Relaxed structures: Fm-3m TaN(100) on R-3m NaHoS2(10-11)

11 cells of TaN(100) on 4 of NaHoS2(10-11), with [01-3] along [01-1-1]; the film is strained by +0.5% and −1.8% in the plane and +0.6% along its normal. The learned potential PET-MAD placed the film on the substrate, for up to three pairs of terminations. DFT then relaxed up to 6 Å on each side of the interface, with the rest of the substrate held and the rest of the film rigid, and the same atoms of each slab alone.

The interface (24 Ho, 66 N, 24 Na, 48 S and 66 Ta atoms), relaxed in r2SCAN+rVV10:
228
Lattice="-1.9662 6.6479 0 -13.7636 -6.6479 0 0 0 46.08" pbc="T T F"
Na -11.831 -3.237 6.561
Na -5.933 3.411 6.561
S -13.732 -1.432 7.038
S -5.867 -1.432 7.038
S -9.863 -1.509 7.081
S -3.964 5.139 7.081
Ho -7.888 -0.119 8.072
Ho -11.775 -0.026 8.117
Ho -3.91 -0.026 8.117
Ho -1.989 6.529 8.072
S -11.822 -4.889 8.793
S -9.805 1.718 8.846
S -1.94 1.718 8.846
S -5.923 1.759 8.793
Na -13.793 -2.958 9.593
Na -9.801 -2.97 9.608
Na -7.894 3.69 9.593
Na -3.902 3.678 9.608
S -11.808 -1.021 10.561
S -7.854 -1.03 10.556
S -3.943 -1.021 10.561
S -1.955 5.618 10.556
Ho -13.767 0.724 11.37
Ho -9.826 0.714 11.366
Ho -5.902 0.724 11.37
Ho -1.961 0.714 11.366
S -13.764 -4.263 12.251
S -9.831 -4.263 12.251
S -7.865 2.384 12.251
S -3.932 2.385 12.251
Na -11.797 -2.326 13.068
Na -7.865 -2.326 13.068
Na -5.899 4.322 13.068
Na -1.966 4.322 13.068
S -13.764 -0.389 13.884
S -9.831 -0.389 13.884
S -5.899 -0.389 13.884
S -1.966 -0.389 13.884
Ho -13.764 -5.359 14.746
Ho -11.797 1.289 14.746
Ho -7.865 1.289 14.746
Ho -3.932 1.289 14.746
S -11.797 -3.682 15.607
S -7.865 -3.682 15.607
S -5.899 2.966 15.607
S -1.966 2.966 15.607
Na -13.764 -1.745 16.423
Na -9.831 -1.745 16.423
Na -5.899 -1.745 16.423
Na -3.932 4.903 16.423
S -13.764 -6.455 17.24
S -11.797 0.193 17.24
S -7.865 0.193 17.24
S -3.932 0.193 17.24
Ho -11.797 -4.778 18.101
Ho -9.831 1.87 18.101
Ho -5.899 1.87 18.101
Ho -1.966 1.87 18.101
S -13.764 -3.1 18.963
S -9.831 -3.1 18.963
S -7.865 3.547 18.963
S -3.932 3.547 18.963
Na -11.797 -1.163 19.779
Na -7.865 -1.163 19.779
Na -3.932 -1.163 19.779
Na -1.966 5.485 19.779
S -13.764 0.774 20.595
S -9.831 0.774 20.595
S -5.899 0.774 20.595
S -1.966 0.774 20.595
Ho -13.744 -4.213 21.448
Ho -3.975 2.451 21.42
Ho -9.813 -4.165 21.467
Ho -7.864 2.447 21.507
S -1.979 4.13 22.275
S -7.857 -2.551 22.392
S -11.819 -2.533 22.399
S -5.883 4.053 22.387
Na -1.931 -0.629 23.048
Na -5.918 -0.662 23.091
Na -13.827 -0.542 23.086
Na -9.812 -0.628 23.167
S -13.802 -5.294 23.948
S -3.866 1.299 23.863
S -11.811 1.434 23.929
S -7.916 1.232 23.966
Ho -1.948 3.057 24.656
Ho -11.889 -3.635 24.905
Ho -7.786 -3.691 24.973
Ho -5.921 2.68 24.991
S -5.707 -2.103 25.569
S -13.969 -1.859 25.568
S -9.898 -2.046 25.808
Na -3.695 -0.363 25.799
S -3.936 4.398 25.808
Na -12.004 -0.18 25.857
N -6.031 1.902 27.184
N -9.282 2.432 27.232
N -13.678 -6.218 27.738
N -3.045 1.164 27.935
N -13.1 -3.162 28.047
Ta -7.422 3.732 28.005
Ta -14.329 -1.412 28.14
N -6.633 -0.991 28.15
N -12.483 -0.033 28.123
Ta -4.357 3.147 28.133
N -2.359 4.019 28.147
Ta -12.084 -4.998 28.183
N -10.118 -3.733 28.202
N -3.735 -1.586 28.157
Ta -1.633 -0.783 28.163
N -9.504 -0.47 28.222
Ta -7.848 0.906 28.183
Ta -1.171 2.136 28.229
Ta -8.303 -2.387 28.254
Ta -11.156 -1.886 28.312
Ta -5.021 0.371 28.269
Ta -10.68 1.386 28.313
Ta -13.766 -5.987 30.181
Ta -13.199 -2.956 30.225
Ta -12.778 -0.006 30.236
Ta -3.053 1.316 30.185
Ta -6.076 1.974 30.241
Ta -9.041 2.52 30.245
Ta -2.494 4.415 30.232
Ta -5.479 4.755 30.2
Ta -10.186 -3.464 30.33
Ta -6.68 -1.111 30.275
Ta -9.695 -0.584 30.368
N -4.809 0.04 30.416
N -7.867 0.677 30.444
N -7.33 3.779 30.43
N -11.901 -4.771 30.491
N -8.371 -2.373 30.526
N -14.496 -1.159 30.547
N -1.847 -0.488 30.47
N -10.933 1.254 30.468
N -1.238 2.525 30.457
N -4.189 3.064 30.517
N -11.504 -1.716 30.576
N -13.726 -6.002 32.393
N -2.985 1.244 32.414
N -6.016 1.851 32.422
N -10.134 -3.601 32.531
N -13.186 -3.004 32.493
N -6.541 -1.161 32.486
N -9.562 -0.585 32.53
N -12.625 0.016 32.468
N -9.041 2.443 32.451
N -2.457 4.261 32.48
N -5.482 4.878 32.458
Ta -11.913 -4.85 32.771
Ta -8.296 -2.423 32.802
Ta -11.378 -1.804 32.799
Ta -14.411 -1.18 32.787
Ta -1.724 -0.569 32.778
Ta -4.738 0.044 32.785
Ta -7.771 0.646 32.799
Ta -10.835 1.227 32.757
Ta -1.194 2.416 32.773
Ta -4.202 3.028 32.791
Ta -7.238 3.659 32.793
Ta -13.989 -5.809 34.763
Ta -10.414 -3.392 34.763
Ta -13.453 -2.788 34.763
Ta -3.8 -1.579 34.763
Ta -6.839 -0.975 34.763
Ta -9.878 -0.37 34.763
Ta -12.917 0.234 34.763
Ta -3.264 1.443 34.763
Ta -6.303 2.047 34.763
Ta -9.342 2.652 34.763
Ta -2.728 4.465 34.763
N -12.208 -4.59 34.982
N -8.633 -2.172 34.982
N -11.672 -1.568 34.982
N -14.711 -0.964 34.982
N -2.02 -0.359 34.982
N -5.059 0.245 34.982
N -8.097 0.85 34.982
N -11.136 1.454 34.982
N -1.483 2.663 34.982
N -4.522 3.267 34.982
N -7.561 3.871 34.982
N -13.934 -5.842 36.984
N -10.36 -3.425 36.984
N -13.398 -2.82 36.984
N -3.746 -1.612 36.984
N -6.785 -1.007 36.984
N -9.823 -0.403 36.984
N -12.862 0.201 36.984
N -3.209 1.41 36.984
N -6.248 2.015 36.984
N -9.287 2.619 36.984
N -2.673 4.432 36.984
Ta -12.149 -4.635 37.243
Ta -8.574 -2.218 37.243
Ta -11.613 -1.613 37.243
Ta -14.651 -1.009 37.243
Ta -1.96 -0.405 37.243
Ta -4.999 0.2 37.243
Ta -8.038 0.804 37.243
Ta -11.076 1.409 37.243
Ta -1.424 2.617 37.243
Ta -4.463 3.221 37.243
Ta -7.501 3.826 37.243
Ta -13.996 -5.813 39.169
Ta -10.421 -3.396 39.169
Ta -13.46 -2.791 39.169
Ta -3.808 -1.583 39.169
Ta -6.846 -0.978 39.169
Ta -9.885 -0.374 39.169
Ta -12.924 0.231 39.169
Ta -3.271 1.439 39.169
Ta -6.31 2.044 39.169
Ta -9.349 2.648 39.169
Ta -2.735 4.461 39.169
N -12.207 -4.602 39.537
N -8.632 -2.184 39.537
N -11.67 -1.58 39.537
N -14.709 -0.976 39.537
N -2.018 -0.371 39.537
N -5.057 0.233 39.537
N -8.095 0.837 39.537
N -11.134 1.442 39.537
N -1.482 2.65 39.537
N -4.521 3.255 39.537
N -7.559 3.859 39.537

The strained slab of Fm-3m TaN(100) alone (66 N and 66 Ta atoms), relaxed in r2SCAN+rVV10:
132
Lattice="-1.9662 6.6479 0 -13.7636 -6.6479 0 0 0 25.6" pbc="T T F"
N -13.294 -5.748 6.989
N -9.719 -3.33 6.978
N -12.761 -2.731 6.971
N -6.146 -0.911 6.972
N -9.187 -0.311 6.973
N -12.226 0.299 6.971
N -2.572 1.504 6.972
N -5.611 2.109 6.976
N -8.651 2.716 6.971
N -2.037 4.53 6.97
N -5.074 5.132 6.98
Ta -11.508 -4.539 7.38
Ta -14.559 -3.927 7.379
Ta -7.935 -2.121 7.376
Ta -10.981 -1.515 7.378
Ta -14.004 -0.923 7.38
Ta -1.319 -0.31 7.381
Ta -4.363 0.298 7.377
Ta -7.402 0.9 7.378
Ta -10.433 1.499 7.378
Ta -3.822 3.313 7.379
Ta -6.864 3.922 7.379
Ta -13.331 -5.73 9.318
Ta -9.753 -3.319 9.312
Ta -12.777 -2.723 9.317
Ta -3.135 -1.505 9.319
Ta -6.167 -0.911 9.311
Ta -9.21 -0.295 9.315
Ta -12.247 0.301 9.315
Ta -2.586 1.501 9.316
Ta -5.641 2.126 9.313
Ta -8.669 2.716 9.315
Ta -2.064 4.537 9.312
N -11.525 -4.544 9.559
N -7.953 -2.122 9.551
N -10.989 -1.513 9.561
N -14.032 -0.911 9.555
N -1.334 -0.311 9.565
N -4.382 0.304 9.554
N -7.41 0.894 9.559
N -10.457 1.513 9.557
N -0.806 2.724 9.56
N -3.838 3.312 9.556
N -6.878 3.927 9.562
N -13.255 -5.793 11.518
N -9.681 -3.376 11.513
N -12.721 -2.774 11.514
N -6.109 -0.96 11.511
N -9.147 -0.354 11.513
N -12.185 0.248 11.512
N -2.533 1.455 11.513
N -5.573 2.063 11.512
N -8.609 2.666 11.512
N -1.997 4.48 11.511
N -5.034 5.085 11.517
Ta -3.766 3.26 11.85
Ta -11.451 -4.596 11.852
Ta -14.493 -3.989 11.853
Ta -7.878 -2.177 11.85
Ta -10.914 -1.576 11.853
Ta -13.957 -0.967 11.85
Ta -1.264 -0.369 11.854
Ta -4.306 0.242 11.852
Ta -7.339 0.841 11.852
Ta -10.384 1.45 11.853
Ta -6.808 3.863 11.854
Ta -13.554 -5.59 13.818
Ta -9.979 -3.172 13.818
Ta -13.018 -2.568 13.818
Ta -3.365 -1.359 13.818
Ta -6.404 -0.755 13.818
Ta -9.443 -0.15 13.818
Ta -12.481 0.454 13.818
Ta -2.829 1.663 13.818
Ta -5.868 2.267 13.818
Ta -8.906 2.871 13.818
Ta -2.293 4.684 13.818
N -11.773 -4.37 14.037
N -8.198 -1.953 14.037
N -11.237 -1.348 14.037
N -14.276 -0.744 14.037
N -1.585 -0.14 14.037
N -4.623 0.465 14.037
N -7.662 1.069 14.037
N -10.701 1.674 14.037
N -1.048 2.882 14.037
N -4.087 3.487 14.037
N -7.126 4.091 14.037
N -13.499 -5.623 16.039
N -9.924 -3.205 16.039
N -12.963 -2.601 16.039
N -3.311 -1.392 16.039
N -6.349 -0.788 16.039
N -9.388 -0.183 16.039
N -12.427 0.421 16.039
N -2.774 1.63 16.039
N -5.813 2.234 16.039
N -8.852 2.838 16.039
N -2.238 4.652 16.039
Ta -11.714 -4.415 16.299
Ta -8.139 -1.998 16.299
Ta -11.178 -1.394 16.299
Ta -14.216 -0.789 16.299
Ta -1.525 -0.185 16.299
Ta -4.564 0.419 16.299
Ta -7.602 1.024 16.299
Ta -10.641 1.628 16.299
Ta -0.989 2.837 16.299
Ta -4.028 3.441 16.299
Ta -7.066 4.045 16.299
Ta -13.561 -5.593 18.225
Ta -9.986 -3.176 18.225
Ta -13.025 -2.572 18.225
Ta -3.373 -1.363 18.225
Ta -6.411 -0.758 18.225
Ta -9.45 -0.154 18.225
Ta -12.489 0.45 18.225
Ta -2.836 1.659 18.225
Ta -5.875 2.263 18.225
Ta -8.914 2.868 18.225
Ta -2.3 4.681 18.225
N -11.772 -4.382 18.593
N -8.197 -1.965 18.593
N -11.235 -1.361 18.593
N -14.274 -0.756 18.593
N -1.583 -0.152 18.593
N -4.622 0.453 18.593
N -7.66 1.057 18.593
N -10.699 1.661 18.593
N -1.047 2.87 18.593
N -4.085 3.474 18.593
N -7.124 4.079 18.593
